Relaxed structures: P4/nmm WO3(001) on P-1 HfZrO4(001) [baddeleyite (001)]

1 cell of WO3(001) on 1 of HfZrO4(001), with [010] along [100]; the film is strained by −2.0% and −3.5% in the plane and +2.4% along its normal. The learned potential PET-MAD placed the film on the substrate, for up to three pairs of terminations. DFT then relaxed up to 6 Å on each side of the interface, with the rest of the substrate held and the rest of the film rigid, and the same atoms of each slab alone.

The interface (8 Hf, 68 O, 12 W and 8 Zr atoms), relaxed in r2SCAN+rVV10:
96
Lattice="5.1182 0 0 0.0125 5.1936 0 0 0 57.6" pbc="T T F"
O 3.239 4.133 6.51
O 0.469 1.612 6.831
Hf 2.005 2.866 7.434
Zr 4.379 0.219 7.639
O 0.769 4.178 8.175
O 2.803 1.336 8.57
O 3.156 3.843 9.093
O 5.11 0.973 9.61
Zr 1.675 5.004 10.003
Hf 3.931 2.415 10.386
O 0.477 3.546 10.75
O 2.356 1.329 11.337
O 2.816 3.974 11.653
O 4.668 1.769 12.325
Hf 1.277 2.839 12.602
Zr 3.487 0.25 13.03
O 0.108 4.355 13.305
O 1.907 1.379 14.017
O 2.418 3.871 14.233
O 4.216 0.894 14.945
Zr 0.838 4.999 15.22
Hf 3.048 2.41 15.648
O 4.775 3.48 15.926
O 1.483 1.296 16.629
O 1.979 3.943 16.845
O 3.805 1.758 17.549
Hf 0.415 2.828 17.826
Zr 2.624 0.239 18.254
O 4.364 4.344 18.529
O 1.045 1.368 19.241
O 1.555 3.859 19.457
O 3.354 0.883 20.169
Zr 5.094 4.988 20.444
Hf 2.185 2.399 20.872
O 3.913 3.469 21.149
O 0.62 1.286 21.85
O 1.124 3.942 22.055
O 2.898 1.822 22.83
Hf 4.658 2.832 23.054
Zr 1.787 0.204 23.459
O 3.601 4.469 23.669
O 0.225 1.347 24.46
O 0.712 3.826 24.641
O 2.499 0.783 25.459
Zr 4.239 4.947 25.727
Hf 1.376 2.364 25.945
O 3.189 3.348 26.083
O 5.031 1.335 27.18
O 0.867 4.025 27.19
O 2.831 0.374 28.575
O 3.263 3.006 28.742
W 1.632 4.186 28.813
W 4.351 1.606 29.134
O 0.864 2.498 29.301
O 0.225 5.08 29.452
O 4.128 1.605 30.889
O 2.089 4.2 30.866
W 1.935 4.194 32.596
O 0.397 0.072 32.884
O 2.958 0.516 32.884
O 0.848 2.672 32.884
O 3.408 3.112 32.887
W 4.464 1.592 33.206
O 1.91 4.189 34.839
O 4.464 1.591 34.946
W 1.911 4.19 36.579
O 0.397 0.072 36.9
O 2.958 0.516 36.9
O 0.848 2.672 36.9
O 3.408 3.112 36.903
W 4.464 1.592 37.222
O 1.91 4.189 38.856
O 4.464 1.591 38.962
W 1.911 4.19 40.595
O 0.397 0.072 40.916
O 2.958 0.516 40.916
O 0.848 2.672 40.916
O 3.408 3.112 40.919
W 4.464 1.592 41.238
O 1.91 4.189 42.872
O 4.464 1.591 42.978
W 1.911 4.19 44.611
O 0.397 0.072 44.932
O 2.958 0.516 44.932
O 0.848 2.672 44.932
O 3.408 3.112 44.935
W 4.464 1.592 45.254
O 1.908 4.189 46.876
O 4.464 1.595 46.993
W 1.914 4.19 48.592
O 2.941 0.49 49.048
O 0.427 0.045 49.072
O 0.867 2.696 49.057
O 3.381 3.136 49.072
W 4.468 1.591 49.385
O 4.46 1.594 51.069

The strained slab of P4/nmm WO3(001) alone (36 O and 12 W atoms), relaxed in r2SCAN+rVV10:
48
Lattice="5.1182 0 0 0.0125 5.1936 0 0 0 38.4" pbc="T T F"
O 1.83 4.165 7.085
W 1.834 4.167 8.769
O 0.29 0.062 9.107
O 2.896 0.529 9.093
O 0.758 2.608 9.099
O 3.363 3.073 9.101
W 4.387 1.569 9.567
O 1.835 4.166 11.154
O 4.384 1.57 11.288
W 1.834 4.167 12.888
O 0.32 0.049 13.229
O 2.881 0.492 13.229
O 0.771 2.649 13.229
O 3.332 3.088 13.232
W 4.387 1.569 13.551
O 1.833 4.166 15.184
O 4.387 1.568 15.291
W 1.834 4.167 16.923
O 0.32 0.049 17.245
O 2.881 0.492 17.245
O 0.771 2.649 17.245
O 3.332 3.088 17.248
W 4.387 1.569 17.567
O 1.833 4.166 19.2
O 4.387 1.568 19.307
W 1.834 4.167 20.939
O 0.32 0.049 21.261
O 2.881 0.492 21.261
O 0.771 2.649 21.261
O 3.332 3.088 21.264
W 4.387 1.569 21.583
O 1.833 4.166 23.216
O 4.387 1.568 23.323
W 1.834 4.167 24.956
O 0.32 0.049 25.277
O 2.881 0.492 25.277
O 0.771 2.649 25.277
O 3.332 3.088 25.28
W 4.387 1.569 25.599
O 1.831 4.165 27.22
O 4.387 1.572 27.337
W 1.837 4.166 28.936
O 0.35 0.022 29.417
O 2.864 0.467 29.393
O 0.79 2.673 29.402
O 3.304 3.113 29.417
W 4.391 1.568 29.729
O 4.383 1.571 31.413

The interface (8 Hf, 68 O, 12 W and 8 Zr atoms), relaxed in r2SCAN+rVV10:
96
Lattice="5.1182 0 0 0.0125 5.1936 0 0 0 60.48" pbc="T T F"
O 2.811 3.72 7.599
O 5.106 1.075 7.942
Zr 1.569 5.01 8.495
Hf 3.939 2.479 8.776
O 0.357 3.677 9.258
O 2.361 1.356 9.665
O 2.75 3.999 10.169
O 4.689 1.725 10.705
Hf 1.266 2.856 11.08
Zr 3.507 0.26 11.462
O 0.067 4.308 11.825
O 1.918 1.36 12.421
O 2.393 3.861 12.731
O 4.216 0.894 13.417
Zr 0.838 4.999 13.692
Hf 3.048 2.41 14.12
O 4.775 3.48 14.397
O 1.483 1.296 15.101
O 1.979 3.943 15.317
O 3.805 1.758 16.02
Hf 0.415 2.828 16.297
Zr 2.624 0.239 16.725
O 4.364 4.344 17
O 1.045 1.368 17.713
O 1.555 3.859 17.929
O 3.354 0.883 18.641
Zr 5.094 4.988 18.916
Hf 2.185 2.399 19.344
O 3.913 3.469 19.621
O 0.621 1.284 20.325
O 1.117 3.932 20.541
O 2.943 1.747 21.244
Hf 4.67 2.817 21.521
Zr 1.762 0.228 21.949
O 3.502 4.333 22.224
O 0.195 1.36 22.912
O 0.688 3.86 23.191
O 2.505 0.892 23.85
Zr 4.215 4.969 24.16
Hf 1.325 2.383 24.563
O 3.033 3.48 24.894
O 4.933 1.245 25.475
O 0.227 3.893 25.877
O 2.154 1.66 26.459
Hf 3.753 2.81 26.849
Zr 0.924 0.238 27.113
O 2.618 4.258 27.614
O 4.722 1.449 28.054
O 0.14 3.957 28.692
W 0.449 3.927 30.386
O 1.482 0.277 30.54
O 1.949 2.808 30.482
O 4.486 2.401 30.837
O 4.01 4.996 30.839
W 3.008 1.325 31.082
O 0.525 3.965 32.66
O 2.838 1.382 32.794
W 0.452 3.967 34.4
O 1.487 0.291 34.729
O 4.495 2.448 34.729
O 1.938 2.887 34.732
O 4.057 5.041 34.729
W 2.993 1.368 35.051
O 0.439 3.965 36.684
O 2.994 1.367 36.791
W 0.44 3.966 38.424
O 1.487 0.291 38.745
O 4.495 2.448 38.745
O 1.938 2.887 38.748
O 4.057 5.041 38.745
W 2.993 1.368 39.067
O 0.439 3.965 40.701
O 2.994 1.367 40.807
W 0.44 3.966 42.44
O 1.487 0.291 42.761
O 4.495 2.448 42.761
O 1.938 2.887 42.764
O 4.057 5.041 42.761
W 2.993 1.368 43.084
O 0.439 3.965 44.717
O 2.994 1.367 44.823
W 0.44 3.966 46.456
O 1.487 0.291 46.778
O 4.495 2.448 46.778
O 1.938 2.887 46.78
O 4.057 5.041 46.778
W 2.993 1.368 47.1
O 0.438 3.964 48.721
O 2.993 1.371 48.838
W 0.443 3.965 50.437
O 1.47 0.266 50.893
O 4.515 2.472 50.902
O 1.91 2.912 50.917
O 4.087 5.015 50.917
W 2.997 1.367 51.23
O 2.99 1.37 52.914
